Relaxed structures: KO3At

In KO3At, a fraction x of the K atoms was replaced by Na. Every composition used one cell of 10 atoms with 2 of these sites, and the atoms and the lattice relaxed.

KO3At (R3c), relaxed in PBEsol (our DFT code):
{"group": "R3c", "cell": {"a": 6.109, "c": 14.98}, "sites": [["At", "6a", 0, 0, 0.2462], ["K", "6a", 0, 0, 0.4938], ["O", "18b", 0.0144, 0.4783, 0.9848]]}

KO3At (R3c), relaxed in r2SCAN (our DFT code):
{"group": "R3c", "cell": {"a": 6.185, "c": 15.146}, "sites": [["At", "6a", 0, 0, 0.2487], ["K", "6a", 0, 0, 0.4951], ["O", "18b", 0.0225, 0.4798, 0.9835]]}

KO3At (R3c), relaxed in PBEsol0 (our DFT code):
{"group": "R3c", "cell": {"a": 6.13, "c": 14.953}, "sites": [["At", "6a", 0, 0, 0.248], ["K", "6a", 0, 0, 0.4959], ["O", "18b", 0.0246, 0.48, 0.9835]]}

KNaO6At2 (R3), relaxed in PBEsol (our DFT code):
{"group": "R3", "cell": {"a": 5.96, "c": 15.227}, "sites": [["At", "3a", 0, 0, 0.2478], ["At", "3a", 0, 0, 0.7436], ["K", "3a", 0, 0, 0.4938], ["Na", "3a", 0, 0, 0.0221], ["O", "9b", 0.0054, 0.5544, 0.477], ["O", "9b", 0.0213, 0.4162, 0.9834]]}

KNaO6At2 (R3), relaxed in PBEsol0 (our DFT code):
{"group": "R3", "cell": {"a": 5.953, "c": 15.261}, "sites": [["At", "3a", 0, 0, 0.2499], ["At", "3a", 0, 0, 0.7443], ["K", "3a", 0, 0, 0.4946], ["Na", "3a", 0, 0, 0.0251], ["O", "9b", 0.0145, 0.5609, 0.4753], ["O", "9b", 0.0328, 0.418, 0.983]]}

KNaO6At2 (R3), relaxed in LDA (CP2K):
{"group": "R3", "cell": {"a": 5.936, "c": 14.904}, "sites": [["At", "3a", 0, 0, 0.2599], ["At", "3a", 0, 0, 0.7567], ["K", "3a", 0, 0, 0.5065], ["Na", "3a", 0, 0, 0.98], ["O", "9b", 0.0099, 0.5731, 0.5212], ["O", "9b", 0.0645, 0.3381, 0.3482]]}

NaO3At (R3c), relaxed in PBEsol (our DFT code):
{"group": "R3c", "cell": {"a": 5.755, "c": 15.35}, "sites": [["At", "6a", 0, 0, 0.2445], ["Na", "6a", 0, 0, 0.0216], ["O", "18b", 0.0049, 0.3966, 0.9761]]}

NaO3At (R3c), relaxed in r2SCAN (our DFT code):
{"group": "R3c", "cell": {"a": 5.749, "c": 15.736}, "sites": [["At", "6a", 0, 0, 0.2464], ["Na", "6a", 0, 0, 0.0261], ["O", "18b", 0.0121, 0.3935, 0.9739]]}

NaO3At (R3c), relaxed in PBEsol0 (our DFT code):
{"group": "R3c", "cell": {"a": 5.727, "c": 15.481}, "sites": [["At", "6a", 0, 0, 0.2459], ["Na", "6a", 0, 0, 0.0232], ["O", "18b", 0.0162, 0.4002, 0.9751]]}

NaO3At (R3c), relaxed in LDA (CP2K):
{"group": "R3c", "cell": {"a": 5.758, "c": 14.86}, "sites": [["At", "6a", 0, 0, 0.2596], ["Na", "6a", 0, 0, 0.4796], ["O", "18b", 0.0164, 0.3906, 0.0222]]}
